Relaxed structures from a DFT study of these cases:
- a 2-atom Ir cluster on monolayer MoTe2
- a single Ir adatom on monolayer MoTe2
- a 3-atom Ir cluster on monolayer MoTe2
- a 4-atom Ir cluster on monolayer MoTe2
- a 5-atom Ir cluster on monolayer MoTe2
- a 6-atom Ir cluster on monolayer MoTe2

They can include metastable forms and reference structures, such as a clean host or a free molecule. Learned potentials proposed many of the starting structures, and made any amorphous part.

A slab (Ir3Mo16Te32, net moment 1 μB), relaxed in PBEsol:
51
Lattice="13.9651 0 0 6.9826 12.0942 0 0 0 21.7983" pbc="T T F"
Te 1.746 1.021 1.929
Te 5.244 0.996 1.899
Te 8.734 1.005 1.899
Te 12.212 1.012 1.908
Te 3.497 4.029 1.879
Te 6.997 4.023 1.911
Te 10.479 4.027 1.899
Te 5.242 7.051 1.879
Te 8.742 7.054 1.899
Te 6.971 10.072 1.929
Te 10.48 10.075 1.888
Te 13.966 4.071 1.969
Te 12.251 7.052 2.011
Te 13.984 10.052 2.011
Te 17.423 10.058 1.969
Te 15.692 7.066 2.102
Mo 7 0.045 3.725
Mo 10.459 0.025 3.723
Mo 13.949 0.01 3.72
Mo 5.222 3.019 3.695
Mo 8.751 3.01 3.716
Mo 12.191 3.025 3.723
Mo 1.793 3.053 3.732
Mo 3.609 5.979 3.738
Mo 10.443 6.009 3.725
Mo 6.979 6.062 3.695
Mo 5.235 9.015 3.731
Mo 8.75 9.071 3.709
Mo 10.484 12.075 3.709
Mo 13.916 5.987 3.847
Mo 12.156 9.108 3.772
Mo 15.738 9.143 3.847
Te 1.761 0.995 5.506
Te 5.225 1.039 5.514
Te 8.732 1.018 5.546
Te 12.211 1.013 5.526
Te 6.989 4.028 5.485
Te 10.467 4.023 5.546
Te 8.695 7.05 5.514
Te 7.002 10.072 5.506
Te 13.961 3.862 5.594
Te 3.539 3.989 5.561
Te 5.297 7.035 5.561
Te 15.874 6.961 5.551
Te 12.003 7.157 5.638
Te 10.408 10.116 5.563
Te 13.768 10.215 5.639
Te 17.601 10.167 5.593
Ir 13.908 6.081 6.817
Ir 15.654 9.103 6.817
Ir 13.695 8.22 7.889

A slab (Ir3Mo16Te32, net moment 1 μB), relaxed in rev-vdW-DF2:
51
Lattice="14.1524 0 0 7.0762 12.2564 0 0 0 22.0907" pbc="T T F"
Te 5.32 0.995 1.944
Te 3.536 4.034 1.888
Te 5.35 7.177 1.888
Te 8.875 7.152 1.944
Te 1.757 1.036 2.005
Te 8.857 1.021 1.95
Te 12.363 1.033 2.02
Te 7.084 4.081 1.972
Te 10.621 4.075 1.95
Te 14.136 4.116 1.989
Te 12.399 7.143 2.019
Te 7.058 10.217 2.005
Te 10.632 10.204 1.968
Te 14.165 10.204 2.019
Te 17.655 10.213 1.988
Te 15.915 7.153 2.096
Mo 5.272 3.039 3.741
Mo 3.74 6.012 3.711
Mo 7.08 6.172 3.741
Mo 7.113 0.046 3.775
Mo 14.14 0.007 3.809
Mo 8.876 3.046 3.775
Mo 12.36 3.122 3.802
Mo 15.938 3.127 3.789
Mo 10.593 6.073 3.775
Mo 19.413 9.147 3.789
Mo 8.866 9.178 3.776
Mo 12.374 9.197 3.823
Mo 10.637 12.246 3.776
Mo 17.629 12.248 3.802
Mo 14.051 6.053 3.857
Mo 15.936 9.318 3.857
Te 16.069 7.065 5.31
Te 7.067 4.091 5.525
Te 1.788 1.034 5.577
Te 5.313 1.044 5.579
Te 8.836 1.043 5.63
Te 12.354 1.039 5.586
Te 3.58 4.056 5.608
Te 10.591 4.082 5.63
Te 5.354 7.128 5.608
Te 8.828 7.133 5.579
Te 7.075 10.191 5.577
Te 10.576 10.236 5.61
Te 12.212 7.205 5.716
Te 14.018 10.335 5.716
Te 14.153 3.98 5.772
Te 17.783 10.266 5.772
Ir 14.28 6.323 6.901
Ir 15.817 8.985 6.901
Ir 14.929 7.723 8.746

A slab (Ir3Mo16Te32, net moment 1 μB), relaxed in PBEsol:
51
Lattice="13.9651 0 0 6.9826 12.0942 0 0 0 21.7983" pbc="T T F"
Te 8.773 1.041 1.84
Te 13.959 10.023 1.84
Te 12.252 1.01 1.898
Te 6.946 4.029 1.942
Te 13.985 4.02 1.925
Te 15.725 7.026 1.898
Te 5.249 7.054 1.906
Te 6.99 10.068 1.906
Te 10.457 10.111 1.942
Te 17.462 10.075 1.932
Te 1.762 1.002 1.969
Te 3.505 4.02 1.968
Te 10.454 4.033 1.964
Te 8.705 7.068 1.98
Te 12.208 7.072 1.964
Te 5.229 1.013 2.068
Mo 10.478 0.05 3.689
Mo 8.677 2.977 3.741
Mo 12.241 3.006 3.725
Mo 13.991 6.038 3.725
Mo 3.528 6.09 3.726
Mo 15.67 9.041 3.689
Mo 5.268 9.053 3.724
Mo 12.234 9.139 3.741
Mo 6.964 12.041 3.725
Mo 14.181 11.97 3.659
Mo 15.709 3.025 3.771
Mo 5.248 3.163 3.808
Mo 6.918 6.035 3.754
Mo 10.462 6.054 3.759
Mo 8.707 9.132 3.754
Mo 10.358 12.015 3.808
Te 5.389 0.92 5.23
Te 12.204 0.99 5.524
Te 10.472 4.008 5.519
Te 13.928 4.053 5.55
Te 8.697 7.073 5.528
Te 12.239 7.068 5.519
Te 15.719 7.077 5.524
Te 17.445 10.085 5.464
Te 8.777 0.987 5.556
Te 5.226 7.077 5.575
Te 14.008 10.046 5.556
Te 6.958 10.077 5.575
Te 1.571 1.066 5.663
Te 7.077 4.086 5.722
Te 3.354 4.154 5.664
Te 10.474 9.97 5.722
Ir 3.63 0.195 6.83
Ir 5.138 2.806 6.83
Ir 4.374 1.506 8.679

A slab (Ir3Mo16Te32, net moment 1 μB), relaxed in rev-vdW-DF2:
51
Lattice="14.1524 0 0 7.0762 12.2564 0 0 0 22.0907" pbc="T T F"
Te 8.887 1.048 1.891
Te 12.411 1.024 1.946
Te 15.933 7.124 1.946
Te 14.15 10.164 1.891
Te 1.784 1.018 2.02
Te 3.549 4.074 2.019
Te 7.045 4.085 1.987
Te 10.597 4.086 2.005
Te 14.17 4.076 1.967
Te 5.317 7.149 1.95
Te 8.825 7.162 2.012
Te 12.374 7.165 2.004
Te 7.081 10.205 1.95
Te 10.599 10.241 1.987
Te 17.697 10.21 1.975
Te 5.302 1.024 2.098
Mo 10.617 0.045 3.744
Mo 15.884 9.168 3.745
Mo 14.351 12.142 3.716
Mo 8.799 3.018 3.79
Mo 12.405 3.05 3.777
Mo 15.91 3.071 3.824
Mo 7.019 6.122 3.798
Mo 10.6 6.137 3.805
Mo 14.175 6.117 3.777
Mo 3.573 6.172 3.776
Mo 5.336 9.176 3.775
Mo 8.822 9.245 3.799
Mo 12.401 9.255 3.791
Mo 7.055 12.204 3.776
Mo 5.324 3.189 3.854
Mo 10.514 12.179 3.854
Te 5.451 0.938 5.319
Te 17.682 10.219 5.528
Te 8.89 1.001 5.612
Te 12.367 1.006 5.581
Te 10.614 4.065 5.575
Te 14.113 4.109 5.613
Te 5.3 7.17 5.628
Te 8.817 7.165 5.586
Te 12.401 7.16 5.576
Te 15.927 7.172 5.581
Te 7.055 10.21 5.628
Te 14.193 10.185 5.612
Te 1.599 1.076 5.715
Te 3.406 4.205 5.716
Te 7.17 4.141 5.761
Te 10.613 10.105 5.761
Ir 3.663 0.18 6.9
Ir 5.214 2.866 6.9
Ir 4.36 1.568 8.733

A slab (Ir4Mo16Te32), relaxed in r2SCAN+rVV10:
52
Lattice="14.1584 0 0 7.0792 12.2615 0 0 0 22.1" pbc="T T F"
Te 3.558 4.101 1.94
Te 14.141 4.092 1.936
Te 8.837 7.113 1.93
Te 12.387 7.119 1.91
Te 5.284 1.017 2.029
Te 8.846 1.009 2.028
Te 7.068 4.062 2.004
Te 10.622 4.069 2.02
Te 5.321 7.167 1.974
Te 15.921 7.175 1.99
Te 17.695 10.243 1.973
Te 7.065 10.254 2.038
Te 14.193 10.257 1.957
Te 1.758 1.024 2.118
Te 12.415 1.002 2.058
Te 10.62 10.215 2.07
Mo 3.552 6.122 3.749
Mo 14.117 6.113 3.747
Mo 12.515 9.103 3.732
Mo 5.266 3.081 3.801
Mo 8.839 3.054 3.808
Mo 12.439 3.088 3.801
Mo 15.93 3.22 3.763
Mo 7.098 6.125 3.772
Mo 10.617 6.165 3.764
Mo 8.787 9.078 3.775
Mo 15.936 9.243 3.78
Mo 19.413 9.211 3.782
Mo 17.698 12.228 3.822
Mo 14.139 12.251 3.821
Mo 3.588 0.032 3.855
Mo 21.193 12.24 3.894
Te 10.669 10.032 5.383
Te 15.917 7.156 5.519
Te 8.844 1.014 5.601
Te 1.781 1.256 5.586
Te 7.069 4.101 5.581
Te 10.622 4.115 5.561
Te 3.546 4.154 5.601
Te 14.156 4.152 5.603
Te 5.288 7.131 5.552
Te 8.846 7.086 5.606
Te 12.407 7.127 5.58
Te 14.162 10.202 5.597
Te 17.687 10.204 5.622
Te 5.422 1.107 5.74
Te 12.294 1.082 5.677
Te 7.056 10.001 5.669
Ir 10.539 12.106 6.792
Ir 7.177 12.189 6.877
Ir 8.677 10.501 7.769
Ir 10.956 9.84 7.898

A slab (Ir4Mo16Te32, net moment 2 μB), relaxed in r2SCAN+rVV10:
52
Lattice="14.1584 0 0 7.0792 12.2615 0 0 0 22.1" pbc="T T F"
Te 3.521 4.025 1.937
Te 7.105 4.031 1.949
Te 5.304 7.149 1.93
Te 8.905 7.17 1.936
Te 15.865 7.168 1.937
Te 7.122 10.258 1.935
Te 17.662 10.268 1.948
Te 1.759 1.018 2.012
Te 8.864 1.031 2.024
Te 12.382 1.029 2.031
Te 10.622 4.077 2.03
Te 14.159 4.087 2.028
Te 12.38 7.145 2.013
Te 10.614 10.215 2.039
Te 5.313 1.033 2.051
Te 14.17 10.215 2.051
Mo 7.307 6.008 3.711
Mo 17.455 5.991 3.71
Mo 19.476 9.456 3.711
Mo 3.514 0.008 3.821
Mo 7.108 0.017 3.823
Mo 1.784 3.054 3.807
Mo 5.306 3.147 3.811
Mo 8.846 3.069 3.823
Mo 12.394 3.069 3.823
Mo 10.604 6.134 3.808
Mo 14.157 6.149 3.807
Mo 8.787 9.16 3.802
Mo 12.383 9.17 3.821
Mo 15.998 9.152 3.811
Mo 7.077 12.247 3.808
Mo 17.698 12.256 3.823
Te 5.29 7.142 4.838
Te 1.751 1.024 5.61
Te 5.31 1.036 5.584
Te 8.863 1.03 5.626
Te 12.393 1.027 5.617
Te 10.626 4.088 5.619
Te 14.168 4.093 5.603
Te 12.381 7.135 5.61
Te 10.606 10.211 5.587
Te 14.171 10.212 5.583
Te 3.531 4.011 5.715
Te 7.079 4.05 5.699
Te 8.909 7.193 5.719
Te 15.858 7.183 5.715
Te 7.145 10.25 5.719
Te 17.665 10.236 5.699
Ir 3.907 6.343 6.784
Ir 6.688 6.387 6.796
Ir 5.336 8.729 6.797
Ir 5.284 7.137 8.7

A slab (Ir4Mo16Te32, net moment 2 μB), relaxed in r2SCAN+rVV10:
52
Lattice="14.1584 0 0 7.0792 12.2615 0 0 0 22.1" pbc="T T F"
Te 5.321 0.938 1.907
Te 7.157 4.119 1.907
Te 1.755 1 1.98
Te 8.847 1.023 2.026
Te 12.379 1.035 2.002
Te 3.552 4.08 2.005
Te 10.646 4.085 2.005
Te 14.127 4.103 1.978
Te 12.395 7.149 2.027
Te 5.322 7.176 1.981
Te 8.841 7.152 2.041
Te 15.898 7.172 1.978
Te 7.068 10.225 2.011
Te 10.615 10.225 2.042
Te 14.174 10.196 2.005
Te 17.682 10.22 2.003
Mo 5.554 2.924 3.689
Mo 14.131 0.015 3.795
Mo 3.57 0.054 3.813
Mo 15.758 2.991 3.758
Mo 8.849 3.114 3.775
Mo 12.404 3.054 3.813
Mo 7.049 6.077 3.814
Mo 10.627 6.114 3.813
Mo 14.18 6.118 3.823
Mo 17.678 6.316 3.756
Mo 8.827 9.208 3.822
Mo 12.409 9.197 3.813
Mo 15.944 9.189 3.813
Mo 19.442 9.213 3.794
Mo 14.116 12.236 3.776
Mo 17.716 12.252 3.803
Te 3.639 4.03 5.006
Te 8.839 1.028 5.554
Te 12.379 1.023 5.615
Te 10.611 4.072 5.601
Te 8.845 7.139 5.592
Te 12.374 7.161 5.6
Te 7.053 10.233 5.595
Te 10.629 10.228 5.59
Te 14.169 10.231 5.603
Te 17.692 10.226 5.614
Te 1.753 0.915 5.682
Te 5.309 1.038 5.678
Te 7.062 4.08 5.68
Te 14.081 4.146 5.73
Te 5.394 7.222 5.68
Te 15.84 7.189 5.729
Ir 2.14 3.228 6.766
Ir 3.586 5.726 6.768
Ir 4.238 2.346 7.723
Ir 5.396 4.358 7.736

A slab (Ir4Mo16Te32), relaxed in r2SCAN+rVV10:
52
Lattice="14.1584 0 0 7.0792 12.2615 0 0 0 22.1" pbc="T T F"
Te 5.288 7.079 1.896
Te 8.871 7.078 1.897
Te 10.69 10.258 1.949
Te 17.625 10.259 1.949
Te 5.303 1.004 2.035
Te 8.856 1.004 2.038
Te 1.77 1.051 2.031
Te 12.388 1.051 2.033
Te 7.08 4.038 2.01
Te 3.528 4.077 2.005
Te 10.631 4.076 2.005
Te 14.158 4.112 2.006
Te 12.387 7.168 2.042
Te 15.93 7.17 2.042
Te 7.079 10.24 1.995
Te 14.159 10.215 2.031
Mo 7.078 6.147 3.734
Mo 8.981 9.102 3.661
Mo 19.334 9.102 3.66
Mo 14.159 0.093 3.805
Mo 5.286 3.054 3.812
Mo 8.875 3.058 3.814
Mo 12.408 3.115 3.818
Mo 15.908 3.113 3.816
Mo 3.576 6.116 3.79
Mo 10.583 6.113 3.791
Mo 14.159 6.128 3.823
Mo 12.377 9.233 3.824
Mo 15.94 9.234 3.826
Mo 10.603 12.233 3.83
Mo 14.156 12.247 3.83
Mo 17.714 12.231 3.833
Te 7.077 10.048 5.208
Te 5.311 1.015 5.614
Te 8.846 1.015 5.614
Te 3.546 4.109 5.611
Te 7.078 4.109 5.561
Te 10.613 4.109 5.613
Te 14.16 4.116 5.64
Te 5.368 7.164 5.585
Te 8.79 7.163 5.584
Te 12.365 7.158 5.588
Te 15.953 7.158 5.588
Te 14.157 10.214 5.637
Te 1.852 1.108 5.67
Te 12.307 1.107 5.672
Te 10.518 10.2 5.651
Te 17.798 10.199 5.652
Ir 7.081 11.961 6.795
Ir 7.082 8.549 7.232
Ir 8.793 10.291 7.636
Ir 19.528 10.291 7.636

A slab (Ir4Mo16Te32, net moment 2 μB), relaxed in r2SCAN+rVV10:
52
Lattice="14.1584 0 0 7.0792 12.2615 0 0 0 22.1" pbc="T T F"
Te 5.277 1.059 1.941
Te 8.883 1.059 1.941
Te 12.372 7.104 1.94
Te 15.944 7.106 1.94
Te 10.569 10.228 1.94
Te 14.159 10.218 1.938
Te 17.747 10.229 1.941
Te 1.783 1.014 2.043
Te 12.377 1.015 2.042
Te 3.555 4.096 2.027
Te 7.079 4.098 2.012
Te 10.604 4.096 2.026
Te 14.159 4.102 2.043
Te 5.318 7.147 2.012
Te 8.838 7.147 2.011
Te 7.079 10.2 2.027
Mo 7.08 0.267 3.723
Mo 12.155 9.061 3.721
Mo 16.16 9.063 3.723
Mo 1.789 3.076 3.819
Mo 5.342 3.059 3.804
Mo 8.816 3.06 3.803
Mo 12.37 3.076 3.818
Mo 7.078 6.131 3.821
Mo 10.606 6.162 3.802
Mo 14.158 6.209 3.809
Mo 17.709 6.162 3.804
Mo 8.87 9.17 3.803
Mo 19.446 9.171 3.803
Mo 7.079 12.241 3.819
Mo 10.686 12.222 3.809
Mo 17.633 12.224 3.809
Te 14.156 10.216 4.838
Te 1.782 1.015 5.585
Te 12.379 1.016 5.586
Te 3.567 4.103 5.589
Te 7.08 4.092 5.624
Te 10.592 4.104 5.588
Te 14.159 4.101 5.584
Te 8.844 7.15 5.624
Te 5.313 7.151 5.624
Te 7.08 10.186 5.588
Te 5.246 1.063 5.729
Te 8.914 1.065 5.729
Te 12.384 7.076 5.729
Te 15.932 7.077 5.73
Te 10.55 10.252 5.73
Te 17.767 10.253 5.73
Ir 12.761 9.411 6.764
Ir 15.556 9.413 6.762
Ir 14.16 11.832 6.761
Ir 14.159 10.221 8.665

A slab (Ir4Mo16Te32, net moment 2 μB), relaxed in r2SCAN+rVV10:
52
Lattice="14.1584 0 0 7.0792 12.2615 0 0 0 22.1" pbc="T T F"
Te 8.848 1.028 1.948
Te 12.389 1.024 1.941
Te 5.315 7.148 1.948
Te 15.922 7.152 1.93
Te 7.081 10.218 1.941
Te 14.155 10.213 1.93
Te 7.057 4.074 2.007
Te 10.62 4.078 1.985
Te 14.184 4.071 2.006
Te 8.841 7.158 1.985
Te 12.393 7.155 1.974
Te 10.618 10.248 2.006
Te 17.697 10.217 1.962
Te 1.787 1.032 2.138
Te 5.287 1.039 2.13
Te 3.543 4.059 2.13
Mo 10.621 0.023 3.744
Mo 5.331 9.187 3.744
Mo 15.902 9.181 3.739
Mo 8.843 3.044 3.776
Mo 12.393 3.029 3.774
Mo 7.057 6.136 3.776
Mo 10.622 6.133 3.77
Mo 14.19 6.151 3.763
Mo 17.683 6.233 3.774
Mo 8.82 9.218 3.774
Mo 12.421 9.213 3.763
Mo 14.239 12.197 3.774
Mo 21.146 12.209 3.786
Mo 5.395 3.115 3.891
Mo 15.853 3.112 3.89
Mo 10.622 12.173 3.89
Te 12.401 7.16 5.546
Te 17.693 10.215 5.509
Te 5.493 0.915 5.637
Te 8.892 1.009 5.573
Te 12.337 1.009 5.586
Te 10.621 4.079 5.552
Te 14.011 4.181 5.637
Te 3.539 4.3 5.637
Te 5.32 7.196 5.573
Te 8.843 7.158 5.552
Te 15.909 7.201 5.58
Te 10.626 10.044 5.637
Te 7.043 10.18 5.587
Te 14.191 10.177 5.58
Te 1.586 0.916 5.652
Te 7.244 4.182 5.685
Ir 5.301 3.061 6.89
Ir 15.927 3.076 6.906
Ir 10.628 12.255 6.906
Ir 3.511 2.027 8.218

A slab (Ir4Mo16Te32, net moment 2 μB), relaxed in r2SCAN+rVV10:
52
Lattice="14.1584 0 0 7.0792 12.2615 0 0 0 22.1" pbc="T T F"
Te 1.763 0.93 1.75
Te 12.306 7.192 1.75
Te 5.377 7.192 1.758
Te 8.844 1.019 1.865
Te 5.297 1.079 1.933
Te 12.404 1.065 1.923
Te 7.034 4.077 1.925
Te 10.664 4.078 1.923
Te 8.829 7.122 1.937
Te 7.042 10.216 1.937
Te 14.202 10.179 1.933
Te 17.666 10.183 1.925
Te 14.115 4.062 2.011
Te 10.646 10.234 1.952
Te 3.574 4.062 2.149
Te 15.924 7.195 2.149
Mo 0.044 0.041 3.705
Mo 3.486 0.072 3.722
Mo 1.697 2.768 3.652
Mo 8.848 3.073 3.656
Mo 6.992 6.129 3.727
Mo 10.676 6.149 3.705
Mo 13.865 6.216 3.652
Mo 3.827 6.296 3.689
Mo 12.424 9.114 3.722
Mo 19.423 9.121 3.727
Mo 8.838 9.19 3.686
Mo 14.147 12.255 3.663
Mo 17.705 12.257 3.656
Mo 12.37 3.054 3.808
Mo 5.41 3.033 3.856
Mo 15.95 9.3 3.856
Ir 15.941 5.116 4.329
Te 8.849 1.022 5.44
Te 5.337 0.908 5.516
Te 12.37 0.929 5.489
Te 7.216 4.12 5.53
Te 10.53 4.118 5.488
Te 8.846 7.153 5.46
Te 7.078 10.215 5.46
Te 10.615 10.216 5.451
Te 14.074 10.298 5.516
Te 17.794 10.32 5.53
Te 1.76 0.933 5.691
Te 5.394 7.201 5.732
Te 12.307 7.189 5.691
Ir 15.947 3.548 6.284
Ir 14.586 5.906 6.284
Ir 17.289 5.894 6.307
Te 4.311 3.653 6.609
Te 13.421 3.662 6.606
Te 15.938 8.037 6.61

A slab (Ir4Mo16Te32), relaxed in PBEsol:
52
Lattice="13.9651 0 0 6.9826 12.0942 0 0 0 21.7983" pbc="T T F"
Te 5.219 6.979 1.841
Te 8.746 6.979 1.84
Te 3.475 4.018 1.945
Te 10.49 4.017 1.944
Te 13.965 4.043 1.941
Te 10.542 10.122 1.875
Te 13.965 10.08 1.929
Te 17.389 10.121 1.875
Te 1.732 1.034 1.979
Te 5.227 0.997 1.97
Te 8.738 0.997 1.97
Te 12.233 1.034 1.979
Te 6.983 3.998 1.967
Te 12.211 7.064 1.972
Te 15.719 7.064 1.972
Te 6.983 10.092 1.987
Mo 8.889 8.96 3.625
Mo 19.042 8.96 3.625
Mo 3.538 6.025 3.74
Mo 10.426 6.024 3.74
Mo 6.983 6.085 3.704
Mo 12.228 9.12 3.747
Mo 15.703 9.119 3.747
Mo 13.965 0.101 3.79
Mo 5.206 3.017 3.763
Mo 8.759 3.017 3.763
Mo 12.24 3.068 3.774
Mo 15.689 3.068 3.774
Mo 13.965 6.036 3.756
Mo 10.45 12.069 3.772
Mo 13.965 12.066 3.762
Mo 17.48 12.069 3.772
Te 6.984 9.9 5.166
Te 6.983 4.053 5.519
Te 12.201 7.064 5.523
Te 15.729 7.065 5.523
Te 5.243 0.997 5.561
Te 8.722 0.998 5.562
Te 1.833 1.095 5.644
Te 12.131 1.095 5.644
Te 3.496 4.053 5.578
Te 10.469 4.053 5.578
Te 13.965 4.071 5.599
Te 5.281 7.069 5.57
Te 8.685 7.069 5.57
Te 10.426 10.067 5.584
Te 13.965 10.074 5.587
Te 17.504 10.067 5.584
Ir 6.982 11.755 6.852
Ir 6.98 8.512 7.313
Ir 8.754 10.123 7.516
Ir 19.174 10.126 7.517

A slab (Ir4Mo16Te32), relaxed in rev-vdW-DF2:
52
Lattice="14.1524 0 0 7.0762 12.2564 0 0 0 22.0907" pbc="T T F"
Te 5.289 7.076 1.886
Te 8.864 7.076 1.886
Te 10.68 10.254 1.919
Te 17.624 10.254 1.919
Te 1.756 1.048 2.022
Te 5.297 1.009 2.018
Te 8.856 1.009 2.018
Te 12.396 1.048 2.022
Te 3.523 4.071 1.988
Te 7.076 4.051 2.011
Te 10.629 4.071 1.988
Te 14.152 4.102 1.984
Te 12.377 7.161 2.014
Te 15.927 7.161 2.015
Te 7.076 10.222 2.016
Te 14.152 10.217 1.981
Mo 9.008 9.084 3.675
Mo 19.296 9.084 3.675
Mo 14.152 0.097 3.833
Mo 5.277 3.058 3.815
Mo 8.875 3.058 3.815
Mo 12.407 3.112 3.82
Mo 15.898 3.112 3.82
Mo 3.579 6.107 3.787
Mo 10.573 6.108 3.787
Mo 14.152 6.12 3.808
Mo 7.076 6.164 3.755
Mo 12.387 9.24 3.799
Mo 15.918 9.24 3.799
Mo 10.588 12.226 3.824
Mo 14.153 12.231 3.817
Mo 17.717 12.226 3.824
Te 7.076 10.035 5.207
Te 5.31 1.01 5.62
Te 8.842 1.01 5.62
Te 3.541 4.109 5.632
Te 7.076 4.106 5.58
Te 10.611 4.109 5.632
Te 5.346 7.161 5.62
Te 8.806 7.161 5.62
Te 12.365 7.161 5.584
Te 15.94 7.161 5.584
Te 14.152 10.209 5.643
Te 1.851 1.107 5.697
Te 12.301 1.107 5.697
Te 14.152 4.125 5.655
Te 10.553 10.203 5.656
Te 17.752 10.203 5.656
Ir 7.076 11.909 6.898
Ir 7.076 8.673 7.402
Ir 8.867 10.276 7.621
Ir 19.437 10.276 7.621

A slab (Ir4Mo16Te32), relaxed in PBEsol:
52
Lattice="13.9651 0 0 6.9826 12.0942 0 0 0 21.7983" pbc="T T F"
Te 8.725 1.009 1.874
Te 12.223 1.007 1.873
Te 6.949 4.012 1.939
Te 10.473 4.019 1.921
Te 13.998 4.012 1.939
Te 5.236 7.052 1.874
Te 8.717 7.061 1.921
Te 12.23 7.061 1.919
Te 15.712 7.053 1.872
Te 6.984 10.082 1.873
Te 10.473 10.116 1.939
Te 13.964 10.08 1.872
Te 17.456 10.078 1.9
Te 1.773 1.024 2.087
Te 5.209 1.025 2.089
Te 3.492 3.999 2.09
Mo 10.474 0.026 3.687
Mo 8.714 2.985 3.713
Mo 12.232 2.982 3.712
Mo 10.475 6.048 3.713
Mo 6.942 6.054 3.713
Mo 14.007 6.058 3.712
Mo 17.455 6.155 3.727
Mo 5.259 9.058 3.687
Mo 8.698 9.102 3.712
Mo 12.249 9.101 3.711
Mo 15.688 9.057 3.687
Mo 14.058 12.038 3.727
Mo 20.857 12.042 3.729
Mo 5.328 3.076 3.855
Mo 15.622 3.072 3.853
Mo 10.471 11.993 3.853
Te 8.778 0.996 5.54
Te 12.169 0.995 5.541
Te 10.474 4.016 5.495
Te 5.251 7.104 5.54
Te 8.715 7.063 5.495
Te 12.234 7.063 5.495
Te 15.696 7.105 5.541
Te 6.946 10.041 5.541
Te 14.001 10.04 5.54
Te 17.456 10.078 5.462
Te 1.554 0.897 5.618
Te 5.426 0.898 5.607
Te 7.166 4.138 5.621
Te 13.788 4.134 5.609
Te 3.491 4.25 5.608
Te 10.474 9.874 5.608
Ir 5.261 3.037 6.88
Ir 15.686 3.041 6.885
Ir 10.476 12.065 6.885
Ir 3.488 2.014 8.166

A slab (Ir4Mo16Te32), relaxed in rev-vdW-DF2:
52
Lattice="14.1524 0 0 7.0762 12.2564 0 0 0 22.0907" pbc="T T F"
Te 8.844 1.023 1.919
Te 12.385 1.022 1.919
Te 5.307 7.148 1.919
Te 15.921 7.148 1.917
Te 7.077 10.215 1.919
Te 14.151 10.214 1.917
Te 17.69 10.213 1.948
Te 7.046 4.068 1.984
Te 10.614 4.074 1.965
Te 14.183 4.068 1.984
Te 8.835 7.155 1.965
Te 12.393 7.155 1.963
Te 10.614 10.248 1.984
Te 1.792 1.035 2.126
Te 5.283 1.036 2.128
Te 3.539 4.057 2.129
Mo 10.614 0.027 3.74
Mo 5.331 9.179 3.74
Mo 15.897 9.178 3.74
Mo 8.833 3.026 3.765
Mo 12.394 3.024 3.764
Mo 7.037 6.137 3.765
Mo 10.616 6.129 3.763
Mo 14.192 6.139 3.763
Mo 17.689 6.237 3.776
Mo 8.816 9.222 3.764
Mo 12.413 9.221 3.763
Mo 14.246 12.2 3.776
Mo 21.137 12.203 3.778
Mo 5.395 3.115 3.9
Mo 15.836 3.111 3.898
Mo 10.612 12.159 3.898
Te 17.69 10.213 5.519
Te 8.893 1.01 5.597
Te 12.334 1.009 5.597
Te 10.615 4.072 5.553
Te 5.321 7.197 5.597
Te 8.833 7.157 5.553
Te 12.396 7.157 5.553
Te 15.907 7.197 5.597
Te 7.041 10.178 5.597
Te 14.187 10.177 5.597
Te 1.581 0.913 5.675
Te 5.492 0.914 5.666
Te 7.249 4.185 5.674
Te 13.986 4.183 5.663
Te 3.538 4.299 5.666
Te 10.615 10.021 5.662
Ir 5.324 3.074 6.949
Ir 15.905 3.077 6.954
Ir 10.617 12.236 6.954
Ir 3.536 2.041 8.24

A slab (Ir5Mo16Te32, net moment 3 μB), relaxed in r2SCAN+rVV10:
53
Lattice="14.1584 0 0 7.0792 12.2615 0 0 0 22.1" pbc="T T F"
Te 7.173 4.112 1.927
Te 5.332 7.173 1.936
Te 10.623 10.12 1.908
Te 1.698 1.044 1.962
Te 5.276 0.995 2.024
Te 8.841 1.019 2.028
Te 12.343 1.04 1.984
Te 3.49 4.143 2.019
Te 10.678 4.077 2.028
Te 8.882 7.12 1.988
Te 15.877 7.215 2.002
Te 7.077 10.196 1.966
Te 17.664 10.219 2.007
Te 14.153 10.256 2.035
Te 14.2 4.063 2.103
Te 12.431 7.141 2.063
Mo 5.383 3.189 3.704
Mo 10.448 12.103 3.7
Mo 21.16 12.252 3.744
Mo 8.877 3.083 3.809
Mo 7.082 6.129 3.76
Mo 10.634 6.114 3.819
Mo 17.695 6.284 3.755
Mo 5.305 9.18 3.759
Mo 8.875 9.168 3.764
Mo 12.369 9.233 3.818
Mo 15.905 9.231 3.837
Mo 17.704 12.245 3.802
Mo 14.191 12.253 3.83
Mo 1.798 2.993 3.857
Mo 12.408 3.023 3.851
Mo 14.216 6.137 3.865
Te 5.072 1.079 5.271
Te 3.684 4.262 5.442
Te 7.064 10.18 5.535
Te 1.686 0.759 5.631
Te 12.391 0.979 5.621
Te 7.128 4.082 5.599
Te 10.649 4.092 5.626
Te 8.841 7.147 5.578
Te 5.343 7.188 5.582
Te 12.395 7.163 5.609
Te 15.952 7.2 5.641
Te 10.587 10.174 5.607
Te 17.716 10.214 5.599
Te 8.947 1.082 5.667
Te 14.181 4.074 5.741
Te 14.116 10.231 5.715
Ir 2.133 2.904 6.816
Ir 6.815 0.369 6.855
Ir 4.293 1.609 7.607
Ir 6.468 2.738 7.72
Ir 4.383 4.091 7.849
